Relaxed surfaces of La2RhSi (R3m)

Miller indices refer to the conventional cell with roughly a = 4.2 Å, c = 21.3 Å. A slab's termination, or an adsorbate's site, needn't be the most stable one. Unless it was free, the lattice is the bulk crystal's, which may come from another functional.

A (0001) slab (8 La, 4 Rh and 4 Si atoms, net moment 1.8 μB), relaxed in r2SCAN+rVV10 with the first 4 atoms held:
16
Lattice="4.2559 0 0 0 7.3662 0 0 0 26.8105" pbc="T T F"
La 2.128 3.666 11.545
La 0 7.364 11.569
La 0 2.388 15.243
La 2.128 6.148 15.242
La 2.128 3.683 7.924
La 0 7.348 7.941
Rh 2.128 1.221 9.498
Rh 0 4.901 9.505
Si 0 2.446 9.815
Si 2.128 6.131 9.841
Rh 2.128 3.664 16.96
Rh 0 7.343 17.059
Si 2.128 1.22 17.218
Si 0 4.876 17.17
La 0 2.455 18.94
La 2.128 6.097 18.907
